Relaxed point defects in YSc3O6 (P21/m)

Each is one defect in a periodic cell, named by the atoms that it adds and removes. Nearby atoms may have rearranged, and its site needn't be the most stable one. Unless it was free, the lattice is the bulk crystal's, which may come from another functional.

Y in place of one O atom (O47Sc24Y9, charge +3), loosely relaxed in r2SCAN:
80
Lattice="-5.9269 0 -8.359 8.6502 -6.3667 0.001 -8.6502 -6.3667 -0.001" pbc="T T T"
Sc -8.766 -8.729 -8.288
Sc -8.721 -5.57 -8.274
Sc -8.769 -2.413 -8.287
Sc -3.421 -7.382 -8.188
Sc 0.209 -5.572 -8.246
Sc -3.423 -3.763 -8.184
O -7.019 -10.401 -7.992
O -7.084 -7.154 -8.004
O 1.634 -7.112 -7.991
O -7.084 -3.995 -8.004
O -2.435 -5.568 -7.601
O -2.197 -8.774 -7.451
O -10.79 -5.57 -7.468
O -2.199 -2.37 -7.454
Y -5.816 -11.942 -6.785
Y -6.054 -8.764 -6.708
Y -6.042 -5.572 -6.674
Y -6.055 -2.384 -6.709
O -4.149 -10.382 -6.407
O -4.25 -7.209 -6.37
O -4.25 -3.932 -6.37
O -4.148 -0.76 -6.409
O 0.252 -8.768 -6.24
O -8.404 -8.741 -6.241
O -8.382 -5.571 -6.205
O 0.079 -5.572 -6.217
Sc -2.897 -11.937 -5.6
Sc -2.915 -5.572 -5.59
Sc -2.984 -8.803 -5.538
Sc -2.982 -2.338 -5.537
O -6.445 -10.355 -5.02
Sc 0.044 -7.195 -4.989
O 2.208 -7.154 -5.012
Sc 0.044 -3.945 -4.993
Sc -8.482 -7.153 -4.936
O -6.398 -7.193 -4.93
Sc -8.481 -3.985 -4.936
O -6.4 -3.956 -4.925
O -1.91 -10.359 -4.672
O -10.56 -7.15 -4.672
O -1.987 -7.184 -4.668
O -1.987 -3.959 -4.668
Sc 2.313 -5.564 -3.765
O -4.021 -8.807 -3.654
O -4.036 -5.571 -3.726
O -4.023 -2.333 -3.659
O 0.336 -5.573 -3.471
O 4.578 -5.571 -3.514
Sc -6.112 -8.755 -3.418
O 0.425 -8.769 -3.425
Sc 2.539 -8.745 -3.419
O -8.175 -5.573 -3.414
Sc -6.095 -5.567 -3.425
O 0.425 -2.374 -3.425
Sc -2.814 -10.281 -2.808
Sc -3.083 -7.147 -2.766
Sc -3.086 -3.991 -2.767
Sc -2.815 -0.859 -2.807
O 2.315 -7.119 -2.156
O 2.315 -4.027 -2.171
O -6.162 -7.185 -2.147
O -6.162 -3.954 -2.148
O -1.67 -11.941 -1.94
O -1.773 -8.729 -1.912
O -1.828 -5.569 -1.934
O -1.775 -2.412 -1.911
Y -0.061 -7.167 -1.69
Y -0.063 -3.963 -1.694
Y 0.111 -10.346 -1.643
Y -8.54 -7.154 -1.643
Y 3.666 -5.57 -1.466
O -3.642 -10.375 -0.868
O 5.004 -7.135 -0.862
O -3.772 -7.164 -0.842
O -3.773 -3.98 -0.842
O -7.417 -5.567 -0.387
O 1.093 -8.777 -0.335
O 1.094 -2.364 -0.337
Sc 2.862 -10.385 -0.076
Sc -5.786 -7.125 -0.076

Y in place of one O atom (O47Sc24Y9, charge +5), loosely relaxed in r2SCAN:
80
Lattice="-5.9269 0 -8.359 8.6502 -6.3667 0.001 -8.6502 -6.3667 -0.001" pbc="T T T"
Sc -0.143 -5.612 -8.26
Sc -8.846 -2.423 -8.263
O -7.031 -10.288 -7.992
O -6.95 -7.167 -8.03
O 1.515 -7.147 -7.979
O -6.999 -3.997 -8.016
O -2.185 -8.776 -7.529
O -2.155 -5.593 -7.49
O -2.347 -2.426 -7.492
Y -10.077 -7.019 -6.778
Y 2.654 -5.549 -6.793
Y -6.1 -2.419 -6.757
Y -5.849 -8.732 -6.725
Y -5.828 -5.592 -6.697
O -12.447 -6.836 -6.596
O -4.08 -10.36 -6.486
O -4.091 -7.175 -6.434
O -4.174 -4.017 -6.422
O -8.511 -5.607 -6.273
O 0.22 -8.763 -6.221
O -8.547 -8.572 -6.226
O 0.237 -5.529 -6.214
Sc -2.823 -8.732 -5.59
Sc -2.842 -5.62 -5.57
Sc -3.115 -2.572 -5.482
Sc -3.245 -11.773 -5.237
O -6.372 -10.31 -5.011
O 2.352 -7.151 -5.042
O -6.328 -7.146 -4.986
Sc 0.174 -7.134 -4.957
Sc -8.51 -3.985 -4.953
O -6.407 -3.989 -4.994
Sc 0.141 -3.936 -4.984
Sc -8.303 -7.156 -4.661
O -1.928 -10.371 -4.627
O -1.889 -7.168 -4.606
O -10.589 -7.109 -4.635
O -1.941 -3.958 -4.64
O -3.969 -8.764 -3.706
O -3.986 -5.571 -3.697
O -4.05 -2.407 -3.669
Sc -6.013 -8.8 -3.475
Sc 2.525 -8.739 -3.465
O 0.448 -5.539 -3.459
O 4.559 -5.537 -3.506
O 0.441 -8.755 -3.439
Sc 2.492 -5.556 -3.412
O -8.186 -5.55 -3.39
Sc -6.031 -5.523 -3.44
O 0.459 -2.378 -3.392
Sc -3.065 -7.159 -2.763
Sc -2.998 -10.309 -2.677
Sc 5.574 -7.201 -2.715
Sc -3.051 -3.994 -2.721
O -6.068 -7.176 -2.271
O 2.439 -7.164 -2.187
O -6.166 -3.951 -2.182
O 2.461 -3.943 -2.144
O -1.717 -5.565 -2.01
O -1.809 -11.936 -1.895
O -1.777 -8.727 -1.926
O -1.856 -2.417 -1.898
Y 0.057 -10.342 -1.699
Y 0.099 -7.163 -1.695
Y 0.098 -3.956 -1.695
Y -0.186 -0.776 -1.63
O -3.736 -10.316 -0.806
O 4.849 -7.19 -0.844
O -3.796 -4.161 -0.718
O -3.734 -7.037 -0.599
O 1.207 -8.787 -0.39
O -7.498 -5.611 -0.44
O 1.192 -5.563 -0.391
O 1.038 -2.319 -0.383
Sc -6.165 -7.328 -0.322
Sc 2.722 -10.243 -0.149
Sc 2.814 -7.151 -0.096
Sc -2.365 -5.503 -0.12
Sc 2.837 -4.063 -0.075
Sc -2.576 -8.854 -0.024

Y in place of one O atom (O47Sc24Y9, charge -1), loosely relaxed in r2SCAN:
80
Lattice="-5.9269 0 -8.359 8.6502 -6.3667 0.001 -8.6502 -6.3667 -0.001" pbc="T T T"
Sc -8.722 -8.752 -8.29
Sc -8.724 -2.391 -8.295
Sc -8.76 -5.572 -8.239
Sc -0.104 -5.572 -8.202
O -7.039 -10.353 -8.03
O 1.611 -7.155 -8.028
O -7.114 -7.145 -7.95
O -7.118 -4.002 -7.948
O -2.157 -8.761 -7.485
O -10.802 -5.571 -7.494
O -2.169 -5.571 -7.464
O -2.158 -2.378 -7.484
Y 2.663 -5.575 -6.764
Y -5.94 -8.796 -6.741
Y -5.951 -5.577 -6.719
Y -5.939 -2.357 -6.741
O -4.202 -10.31 -6.485
O -4.169 -7.136 -6.453
O -4.17 -4.005 -6.453
O -4.203 -0.831 -6.485
O -8.324 -8.96 -6.287
O 0.329 -8.545 -6.29
O 0.303 -5.566 -6.2
O -8.457 -5.574 -6.065
Sc -3.092 -11.937 -5.709
Sc -2.954 -8.73 -5.608
Sc -2.954 -5.572 -5.579
Sc -2.951 -2.413 -5.609
Sc -8.395 -7.395 -5.104
Sc -8.4 -3.748 -5.115
O -6.368 -7.197 -4.975
O -6.371 -3.943 -4.976
O -6.342 -10.371 -4.924
Sc 0.15 -7.105 -4.873
O 2.307 -7.134 -4.926
Sc 0.15 -4.035 -4.87
O -1.917 -10.258 -4.803
O -10.571 -7.251 -4.792
O -1.927 -7.131 -4.65
O -1.928 -4.012 -4.649
O -4.041 -8.701 -3.715
Y -9.804 -5.569 -3.657
O -4.066 -5.575 -3.698
O 4.736 -5.571 -3.68
O -4.045 -2.444 -3.718
Sc -6.094 -8.771 -3.432
Sc 2.551 -8.739 -3.433
O 0.454 -8.645 -3.422
Sc -6.172 -5.569 -3.419
O 0.484 -5.571 -3.364
Sc 2.617 -5.571 -3.447
O 0.457 -2.494 -3.419
Sc -3.001 -7.128 -2.766
Sc -3.006 -4.017 -2.767
Sc -3.151 -10.219 -2.67
Sc -3.159 -0.929 -2.674
O -6.205 -7.175 -2.154
O -6.207 -3.963 -2.152
O 2.565 -7.157 -2.148
O 2.56 -3.988 -2.146
O -1.811 -8.72 -1.915
O -1.782 -5.57 -1.909
O -1.814 -2.424 -1.916
O -1.852 -11.94 -1.752
Y 0.122 -10.257 -1.571
Y -8.528 -7.247 -1.569
Y 0.036 -7.136 -1.624
Y 0.034 -3.998 -1.624
O -3.763 -7.149 -0.854
O -3.765 -3.997 -0.856
O -3.769 -10.334 -0.791
O 4.882 -7.167 -0.79
O 1.146 -5.568 -0.361
O 1.186 -8.678 -0.349
O -7.429 -5.567 -0.333
O 1.185 -2.458 -0.347
Sc 2.829 -10.346 -0.089
Sc -5.82 -7.161 -0.09
Sc 2.814 -7.159 -0.055
Sc 2.813 -3.982 -0.053

Y in place of one O atom (O47Sc24Y9, charge +2, atomic moments summing to 0.9 μB), loosely relaxed in r2SCAN:
80
Lattice="-5.9269 0 -8.359 8.6502 -6.3667 0.001 -8.6502 -6.3667 -0.001" pbc="T T T"
Sc -0.163 -5.596 -8.283
Sc -8.799 -2.375 -8.271
O -7.056 -10.327 -8.018
O 1.488 -7.162 -7.986
O -6.983 -7.142 -8.035
O -7.013 -3.959 -8.032
O -2.161 -8.771 -7.504
O -2.176 -5.577 -7.51
O -2.303 -2.38 -7.458
Y -9.865 -6.997 -6.838
Y -5.903 -8.739 -6.723
Y -5.885 -5.578 -6.692
Y 2.585 -5.57 -6.746
Y -6.043 -2.38 -6.726
O -4.174 -10.309 -6.453
O -4.117 -7.167 -6.435
O -4.188 -4.016 -6.433
O -4.242 -0.768 -6.424
O 0.233 -8.767 -6.209
O -8.383 -8.666 -6.237
O -8.318 -5.581 -6.244
O 0.222 -5.544 -6.221
Sc -2.873 -8.745 -5.593
Sc -2.873 -5.589 -5.59
Sc -3.236 -11.836 -5.484
Sc -3.138 -2.471 -5.526
O -6.388 -10.329 -4.968
O 2.238 -7.154 -4.95
Sc 0.138 -3.938 -4.967
O -6.31 -7.157 -4.942
Sc 0.147 -7.15 -4.934
Sc -8.519 -3.991 -4.944
O -6.391 -3.971 -4.946
O -10.588 -7.149 -4.76
O -1.952 -10.38 -4.663
Sc -8.312 -7.168 -4.679
O -1.942 -3.944 -4.674
O -1.918 -7.164 -4.628
O -3.982 -8.759 -3.686
O -3.986 -5.562 -3.692
O -4.051 -2.384 -3.665
O 4.588 -5.565 -3.604
Sc -6.021 -8.78 -3.418
O 0.439 -8.764 -3.421
Sc 2.523 -8.753 -3.425
O -8.187 -5.563 -3.374
Sc 2.517 -5.569 -3.426
Sc -6.032 -5.539 -3.406
O 0.449 -5.547 -3.446
O 0.466 -2.384 -3.381
Sc -2.974 -10.364 -2.769
Sc -3.044 -7.162 -2.76
Sc -2.995 -3.948 -2.785
Sc 5.613 -7.164 -2.748
O -6.112 -7.163 -2.19
O 2.427 -7.159 -2.16
O -6.181 -3.98 -2.135
O 2.453 -3.967 -2.138
O -1.75 -8.759 -1.957
O -1.703 -5.543 -2.023
O -1.8 -11.955 -1.923
O -1.805 -2.373 -1.936
Y 0.1 -7.153 -1.665
Y 0.111 -3.949 -1.678
Y 0.099 -10.348 -1.642
Y -0.091 -0.786 -1.594
O -3.748 -10.322 -0.859
O 4.848 -7.176 -0.874
O -3.734 -4.04 -0.836
O -3.634 -7.088 -0.707
O 1.156 -8.753 -0.372
O -7.567 -5.598 -0.371
O 1.173 -5.558 -0.37
O 1.072 -2.357 -0.366
Sc -6.135 -7.178 -0.16
Sc -2.419 -5.425 -0.167
Sc 2.852 -10.363 -0.07
Sc -2.574 -8.883 -0.08
Sc 2.796 -7.18 -0.089
Sc 2.807 -3.994 -0.07

Y in place of one O atom (O47Sc24Y9, charge +4, atomic moments summing to 0.6 μB), loosely relaxed in r2SCAN:
80
Lattice="-5.9269 0 -8.359 8.6502 -6.3667 0.001 -8.6502 -6.3667 -0.001" pbc="T T T"
Sc -8.764 -8.724 -8.282
Sc -8.692 -5.57 -8.265
Sc -8.768 -2.417 -8.281
Sc -3.406 -7.439 -8.226
Sc 0.262 -5.571 -8.246
Sc -3.404 -3.702 -8.228
O -7.002 -10.426 -7.958
O -7.041 -7.127 -8.002
O 1.65 -7.086 -7.958
O -7.037 -4.022 -8.003
O -2.656 -5.57 -7.743
O -2.186 -8.773 -7.457
O -2.186 -2.368 -7.457
O -10.761 -5.57 -7.446
Y -5.749 -11.941 -6.765
Y -6.048 -8.766 -6.704
Y -6.048 -2.384 -6.706
Y -6.03 -5.573 -6.612
O -4.133 -10.378 -6.406
O -4.242 -7.222 -6.395
O -4.242 -3.92 -6.397
O -4.132 -0.763 -6.407
O 0.265 -8.779 -6.244
O -8.388 -8.73 -6.245
O -8.344 -5.571 -6.189
O -0.212 -5.571 -6.244
Sc -2.874 -11.937 -5.571
Sc -2.849 -5.571 -5.639
Sc -2.998 -8.801 -5.538
Sc -2.997 -2.341 -5.538
O -6.472 -10.379 -5.015
Sc 0.013 -7.195 -5.018
O 2.18 -7.129 -5.013
Sc 0.013 -3.946 -5.019
Sc -8.47 -7.156 -4.926
O -6.387 -7.201 -4.908
Sc -8.47 -3.983 -4.926
O -6.387 -3.943 -4.906
O -1.894 -10.346 -4.673
O -10.544 -7.164 -4.675
O -2.006 -7.201 -4.652
O -2.006 -3.941 -4.652
O -4.037 -5.571 -3.771
Sc 2.259 -5.57 -3.745
O -4.034 -8.83 -3.647
O 4.615 -5.571 -3.559
O -4.035 -2.31 -3.65
O 0.299 -5.573 -3.494
Sc -6.122 -8.776 -3.406
O 0.422 -8.762 -3.417
Sc 2.529 -8.73 -3.406
O -8.16 -5.572 -3.398
Sc -6.087 -5.57 -3.405
O 0.423 -2.381 -3.417
Sc -2.777 -10.265 -2.818
Sc -3.126 -7.141 -2.778
Sc -3.127 -3.999 -2.778
Sc -2.776 -0.876 -2.819
O -6.132 -7.202 -2.142
O 2.272 -7.069 -2.096
O 2.271 -4.074 -2.098
O -6.132 -3.939 -2.142
O -1.663 -11.939 -1.937
O -1.772 -8.728 -1.9
O -1.844 -5.57 -1.946
O -1.774 -2.415 -1.901
Y -0.116 -7.189 -1.72
Y -0.116 -3.942 -1.721
Y 0.129 -10.351 -1.63
Y -8.52 -7.147 -1.631
Y 3.77 -5.572 -1.534
O -3.627 -10.37 -0.848
O -3.756 -7.156 -0.83
O 5.024 -7.139 -0.846
O -3.757 -3.986 -0.83
O -7.38 -5.568 -0.388
O 1.072 -8.783 -0.343
O 1.074 -2.355 -0.344
Sc 2.889 -10.405 -0.065
Sc -5.76 -7.103 -0.066

Sc in place of one O atom (O47Sc25Y8, charge +1), relaxed in r2SCAN:
80
Lattice="-5.9269 0 -8.359 8.6502 -6.3667 0.001 -8.6502 -6.3667 -0.001" pbc="T T T"
Sc -0.152 -5.577 -8.292
Sc -8.794 -2.36 -8.285
O -7.067 -10.32 -8.033
O 1.486 -7.15 -8.006
O -6.966 -7.132 -8.043
O -7.037 -3.958 -8.033
O -2.171 -8.748 -7.516
O -2.175 -5.557 -7.515
O -2.269 -2.342 -7.431
Sc -9.842 -7.082 -6.837
Y -5.915 -8.731 -6.741
Y -5.894 -5.57 -6.721
Y 2.594 -5.566 -6.748
Y -6.045 -2.37 -6.737
O -4.165 -10.306 -6.471
O -4.197 -4.004 -6.451
O -4.126 -7.152 -6.447
O -4.299 -0.766 -6.441
O -8.42 -8.637 -6.277
O -8.444 -5.625 -6.288
O 0.219 -8.754 -6.221
O 0.221 -5.533 -6.229
Sc -2.891 -8.73 -5.602
Sc -2.887 -5.565 -5.599
Sc -3.191 -11.855 -5.532
Sc -3.149 -2.438 -5.547
O -6.402 -10.306 -4.982
O -6.332 -7.14 -4.963
Sc -8.537 -3.996 -4.967
O -6.418 -3.983 -4.971
Sc 0.123 -3.92 -4.972
O -10.566 -7.136 -4.878
Sc 0.129 -7.139 -4.942
O 2.215 -7.147 -4.946
O -1.959 -10.363 -4.679
Sc -8.348 -7.148 -4.711
O -1.952 -3.93 -4.678
O -1.938 -7.147 -4.621
O -3.996 -8.743 -3.698
O 4.595 -5.571 -3.652
O -3.999 -5.547 -3.701
O -4.053 -2.363 -3.676
O 0.436 -5.531 -3.454
Sc -6.038 -8.76 -3.428
O 0.425 -8.758 -3.436
Sc 2.516 -8.738 -3.447
O -8.196 -5.555 -3.393
Sc 2.519 -5.557 -3.444
Sc -6.046 -5.534 -3.424
O 0.457 -2.365 -3.4
Sc -2.987 -10.357 -2.791
Sc -2.993 -3.934 -2.789
Sc -3.015 -0.783 -2.751
Sc -3.066 -7.142 -2.75
O -6.087 -7.147 -2.183
O 2.414 -7.15 -2.169
O -6.199 -3.966 -2.156
O 2.444 -3.959 -2.155
O -1.774 -8.733 -1.966
O -1.74 -5.552 -2.006
O -1.795 -11.936 -1.943
O -1.8 -2.366 -1.942
Y 0.082 -10.344 -1.661
Y 0.084 -7.138 -1.672
Y 0.093 -3.933 -1.678
Y -8.698 -7.146 -1.594
O -3.765 -10.31 -0.882
O 4.845 -7.154 -0.897
O -3.764 -4.017 -0.85
O -3.654 -7.086 -0.618
O 1.157 -8.745 -0.382
O -7.536 -5.564 -0.368
O 1.177 -5.547 -0.378
O 1.102 -2.364 -0.364
Sc 2.824 -10.334 -0.095
Sc -2.594 -8.875 -0.083
Sc -6.095 -7.15 -0.118
Sc 2.792 -7.148 -0.1
Sc -2.491 -5.422 -0.123
Sc 2.791 -3.953 -0.078

Sc in place of one O atom (O47Sc25Y8, charge +3), loosely relaxed in r2SCAN:
80
Lattice="-5.9269 0 -8.359 8.6502 -6.3667 0.001 -8.6502 -6.3667 -0.001" pbc="T T T"
Sc -8.782 -8.744 -8.288
Sc -3.407 -7.356 -8.25
Sc -8.723 -5.567 -8.273
Sc -8.786 -2.397 -8.285
Sc 0.2 -5.57 -8.245
Sc -3.419 -3.79 -8.247
O -7.036 -10.405 -7.978
O -7.099 -7.165 -7.994
O 1.616 -7.108 -7.976
O -7.108 -3.986 -7.994
O -2.469 -5.567 -7.72
O -2.198 -8.762 -7.469
O -10.788 -5.569 -7.478
O -2.203 -2.383 -7.476
Y -5.817 -11.942 -6.765
Y -6.052 -8.758 -6.705
Y -6.029 -5.573 -6.674
Y -6.054 -2.389 -6.705
O -4.147 -10.384 -6.405
O -4.238 -7.194 -6.389
O -4.237 -3.948 -6.385
O -4.145 -0.758 -6.41
O 0.244 -8.758 -6.23
O -8.414 -8.748 -6.232
O -8.387 -5.572 -6.194
O 0.004 -5.572 -6.214
Sc -2.983 -8.789 -5.556
Sc -11.524 -5.57 -5.623
Sc -2.899 -5.57 -5.634
Sc -2.979 -2.352 -5.557
O -6.442 -10.367 -4.995
Sc 0.047 -7.188 -4.971
O 2.212 -7.143 -4.987
Sc 0.047 -3.952 -4.976
Sc -8.48 -7.158 -4.933
O -6.394 -7.217 -4.92
Sc -8.478 -3.981 -4.934
O -6.397 -3.934 -4.915
O -1.914 -10.359 -4.674
O -1.989 -7.181 -4.673
O -10.563 -7.15 -4.674
O -1.988 -3.961 -4.671
O -4.024 -8.807 -3.661
O -4.032 -5.571 -3.749
Sc 2.329 -5.565 -3.697
O -4.026 -2.334 -3.668
Sc -6.106 -8.778 -3.397
O 0.439 -8.747 -3.404
Sc 2.545 -8.722 -3.399
O -8.171 -5.573 -3.414
Sc -6.092 -5.568 -3.433
O 0.34 -5.571 -3.446
O 4.559 -5.571 -3.424
O 0.44 -2.398 -3.403
Sc -2.826 -10.285 -2.812
Sc -3.089 -7.147 -2.776
Sc -3.094 -3.994 -2.778
Sc -2.829 -0.855 -2.812
O -6.157 -3.952 -2.151
O -6.157 -7.188 -2.15
O 2.399 -7.036 -2.089
O 2.403 -4.109 -2.101
O -1.662 -11.94 -1.934
O -1.787 -8.743 -1.902
O -1.84 -5.568 -1.931
O -1.788 -2.395 -1.901
Y -0.077 -7.167 -1.668
Y -0.086 -3.968 -1.676
Y 0.104 -10.348 -1.639
Y -8.549 -7.157 -1.639
Sc 3.771 -5.569 -1.487
O -3.682 -10.423 -0.889
O 4.96 -7.088 -0.885
O -3.772 -7.168 -0.845
O -3.775 -3.973 -0.846
O -7.423 -5.567 -0.383
O 1.086 -8.777 -0.349
O 1.082 -2.363 -0.348
Sc 2.858 -10.379 -0.082
Sc -5.79 -7.131 -0.082

Sc in place of one O atom (O47Sc25Y8, charge +5), loosely relaxed in r2SCAN:
80
Lattice="-5.9269 0 -8.359 8.6502 -6.3667 0.001 -8.6502 -6.3667 -0.001" pbc="T T T"
Sc -0.193 -5.522 -8.295
Sc -8.71 -2.249 -8.228
O -6.873 -7.068 -8.062
O -7.113 -10.317 -8.02
O 1.438 -7.126 -7.983
O -7.087 -3.895 -8.025
O -2.1 -8.896 -7.66
O -2.19 -5.53 -7.585
O -10.922 -8.609 -7.535
O -10.963 -5.544 -7.54
Sc -9.809 -7.048 -6.867
Y -5.901 -8.708 -6.731
Y -5.733 -5.547 -6.653
Y 2.564 -5.538 -6.734
Y -6.018 -2.348 -6.71
O -4.228 -10.29 -6.472
O -4.045 -7.183 -6.514
O -4.155 -3.926 -6.514
O -4.303 -0.729 -6.489
O -8.413 -8.551 -6.276
O -8.376 -5.653 -6.259
O 0.223 -8.734 -6.188
O 0.129 -5.509 -6.202
Sc -3.161 -11.828 -5.565
Sc -2.817 -8.732 -5.639
Sc -2.742 -5.585 -5.63
Sc -3.108 -2.39 -5.622
O -6.443 -10.287 -4.999
O 2.219 -7.122 -4.957
Sc -8.479 -3.977 -4.967
Sc 0.127 -3.879 -4.991
O -10.536 -7.088 -4.948
O -6.282 -7.127 -4.948
Sc 0.146 -7.121 -4.919
O -6.361 -3.959 -4.945
O -1.925 -10.377 -4.703
Sc -8.268 -7.09 -4.679
O -1.96 -3.875 -4.696
O -1.907 -7.172 -4.633
O -3.966 -5.564 -3.887
O -3.983 -8.753 -3.795
O -4.039 -2.268 -3.808
O 4.572 -5.539 -3.715
Sc 2.496 -5.529 -3.452
O 0.493 -8.826 -3.392
Sc -6.01 -8.736 -3.436
Sc 2.579 -8.741 -3.412
Sc -5.951 -5.502 -3.375
O 0.405 -5.517 -3.426
O 0.438 -2.293 -3.366
O -8.11 -5.531 -3.336
Sc -3.099 -3.923 -2.963
Sc -3.054 -10.324 -2.851
Sc -3.168 -7.133 -2.76
Sc 5.51 -7.116 -2.761
O -5.736 -7.137 -2.2
O 2.46 -7.131 -2.185
O 2.44 -3.927 -2.186
O -5.428 -3.946 -2.11
O -1.851 -11.936 -1.978
O -1.793 -8.733 -1.996
O -1.879 -5.396 -2.02
O -1.97 -2.42 -1.9
Y -0.107 -10.329 -1.702
Y 0.131 -7.15 -1.718
Y 0.052 -3.925 -1.699
Y -0.202 -0.766 -1.616
O -3.784 -10.285 -0.913
O 4.852 -7.129 -0.872
O -3.493 -7.074 -0.635
O 1.148 -8.827 -0.479
O -7.585 -5.552 -0.502
O 1.162 -5.498 -0.416
O 1.059 -2.255 -0.447
Sc -6.147 -7.113 -0.187
Sc 2.607 -10.33 -0.064
Sc -2.62 -8.872 -0.121
Sc 2.843 -7.163 -0.132
Sc -2.262 -5.56 -0.072
Sc 2.799 -3.95 -0.136

Sc in place of one O atom (O47Sc25Y8, charge -1), loosely relaxed in r2SCAN:
80
Lattice="-5.9269 0 -8.359 8.6502 -6.3667 0.001 -8.6502 -6.3667 -0.001" pbc="T T T"
Sc -8.716 -8.756 -8.291
Sc -8.717 -2.387 -8.294
Sc -8.768 -5.571 -8.222
Sc -0.068 -5.573 -8.222
O -7.057 -10.365 -8.049
O 1.591 -7.142 -8.049
O -7.116 -7.135 -7.937
O -7.12 -4.014 -7.936
O -2.145 -8.759 -7.478
O -10.813 -5.571 -7.483
O -2.151 -5.571 -7.466
O -2.146 -2.381 -7.477
Y 2.684 -5.576 -6.763
Y -5.937 -8.799 -6.74
Y -5.945 -5.577 -6.711
Y -5.935 -2.355 -6.74
O -4.194 -10.304 -6.478
O -4.195 -0.838 -6.478
O -4.157 -7.141 -6.441
O -4.158 -4.002 -6.442
O -8.323 -8.945 -6.278
O 0.329 -8.561 -6.281
O 0.302 -5.566 -6.209
O -8.497 -5.573 -6.018
Sc -3.098 -11.938 -5.674
Sc -2.944 -8.744 -5.598
Sc -2.939 -5.571 -5.578
Sc -2.942 -2.398 -5.599
Sc -8.399 -7.394 -5.064
Sc -8.401 -3.748 -5.072
O -6.369 -7.189 -4.964
O -6.371 -3.95 -4.964
O -6.343 -10.368 -4.92
Sc 0.154 -7.105 -4.876
O 2.306 -7.139 -4.922
Sc 0.154 -4.036 -4.872
O -1.918 -10.299 -4.692
O -10.57 -7.21 -4.687
O -1.92 -7.135 -4.641
O -1.922 -4.008 -4.641
O -4.031 -8.712 -3.707
Sc -9.764 -5.569 -3.747
O -4.06 -5.575 -3.693
O 4.703 -5.57 -3.675
O -4.034 -2.431 -3.709
Sc -6.087 -8.779 -3.425
Sc 2.559 -8.731 -3.426
O 0.461 -8.646 -3.417
Sc -6.153 -5.57 -3.421
O 0.478 -5.571 -3.363
Sc 2.612 -5.571 -3.444
O 0.463 -2.494 -3.415
Sc -2.993 -7.129 -2.757
Sc -2.996 -4.014 -2.758
Sc -3.116 -10.231 -2.697
Sc -3.12 -0.913 -2.699
O -6.209 -7.172 -2.154
O -6.21 -3.967 -2.152
O 2.547 -7.156 -2.135
O 2.544 -3.988 -2.134
O -1.776 -11.937 -1.925
O -1.8 -8.713 -1.911
O -1.78 -5.571 -1.899
O -1.801 -2.431 -1.911
Y 0.117 -10.256 -1.584
Y -8.534 -7.25 -1.584
Y 0.042 -7.141 -1.617
Y 0.039 -3.994 -1.616
O -3.745 -10.351 -0.817
O 4.906 -7.154 -0.817
O -3.764 -7.148 -0.848
O -3.766 -3.996 -0.849
O 1.183 -8.681 -0.342
O -7.44 -5.567 -0.348
O 1.152 -5.569 -0.347
O 1.182 -2.455 -0.342
Sc 2.826 -10.345 -0.081
Sc -5.824 -7.162 -0.083
Sc 2.821 -7.157 -0.05
Sc 2.822 -3.985 -0.049

Sc in place of one O atom (O47Sc25Y8, charge +2, atomic moments summing to 0.9 μB), loosely relaxed in r2SCAN:
80
Lattice="-5.9269 0 -8.359 8.6502 -6.3667 0.001 -8.6502 -6.3667 -0.001" pbc="T T T"
Sc -0.163 -5.576 -8.29
Sc -8.808 -2.359 -8.283
O -7.06 -10.321 -8.028
O -6.961 -7.137 -8.04
O 1.489 -7.148 -7.998
O -7.031 -3.955 -8.029
O -2.175 -8.75 -7.518
O -2.184 -5.555 -7.52
O -2.283 -2.342 -7.436
Sc -9.85 -7.079 -6.841
Y -5.904 -8.729 -6.738
Y -5.89 -5.57 -6.72
Y 2.594 -5.56 -6.749
Y -6.049 -2.371 -6.738
O -4.16 -10.317 -6.471
O -4.125 -7.151 -6.446
O -4.191 -3.997 -6.447
O -4.286 -0.765 -6.436
O -8.425 -8.635 -6.27
O -8.438 -5.625 -6.284
O 0.214 -8.755 -6.221
O 0.211 -5.532 -6.226
Sc -2.883 -8.73 -5.599
Sc -2.88 -5.57 -5.596
Sc -3.177 -11.852 -5.527
Sc -3.135 -2.443 -5.541
O -6.401 -10.309 -4.988
O -6.331 -7.14 -4.961
O 2.217 -7.145 -4.955
Sc -8.533 -3.993 -4.972
O -6.415 -3.977 -4.978
Sc 0.127 -3.921 -4.98
O -10.574 -7.14 -4.869
Sc 0.131 -7.14 -4.941
O -1.955 -10.362 -4.675
Sc -8.351 -7.148 -4.723
O -1.95 -3.931 -4.677
O -1.936 -7.148 -4.623
O -3.996 -8.745 -3.698
O -3.997 -5.547 -3.699
O -4.054 -2.366 -3.672
O 4.592 -5.567 -3.645
Sc -6.04 -8.759 -3.429
O 0.426 -8.762 -3.434
Sc 2.513 -8.738 -3.44
O -8.198 -5.557 -3.392
Sc 2.515 -5.556 -3.438
Sc -6.047 -5.536 -3.426
O 0.436 -5.525 -3.45
O 0.454 -2.365 -3.394
Sc -2.997 -10.351 -2.789
Sc -3.066 -7.144 -2.752
Sc -3.006 -3.941 -2.789
Sc 5.605 -7.149 -2.75
O -6.081 -7.148 -2.19
O 2.419 -7.148 -2.174
O -6.192 -3.968 -2.159
O 2.453 -3.955 -2.154
O -1.77 -8.735 -1.967
O -1.74 -5.544 -2.005
O -1.805 -11.945 -1.944
O -1.81 -2.359 -1.945
Y 0.086 -10.338 -1.662
Y 0.081 -7.139 -1.673
Y 0.092 -3.945 -1.679
Y -8.715 -7.14 -1.6
O -3.756 -10.306 -0.869
O 4.843 -7.155 -0.888
O -3.758 -4.02 -0.841
O -3.652 -7.086 -0.626
O 1.157 -8.749 -0.388
O -7.545 -5.58 -0.381
O 1.172 -5.539 -0.385
O 1.085 -2.35 -0.379
Sc 2.832 -10.336 -0.095
Sc -2.585 -8.865 -0.08
Sc -6.079 -7.154 -0.133
Sc 2.789 -7.154 -0.1
Sc -2.491 -5.426 -0.12
Sc 2.804 -3.96 -0.079
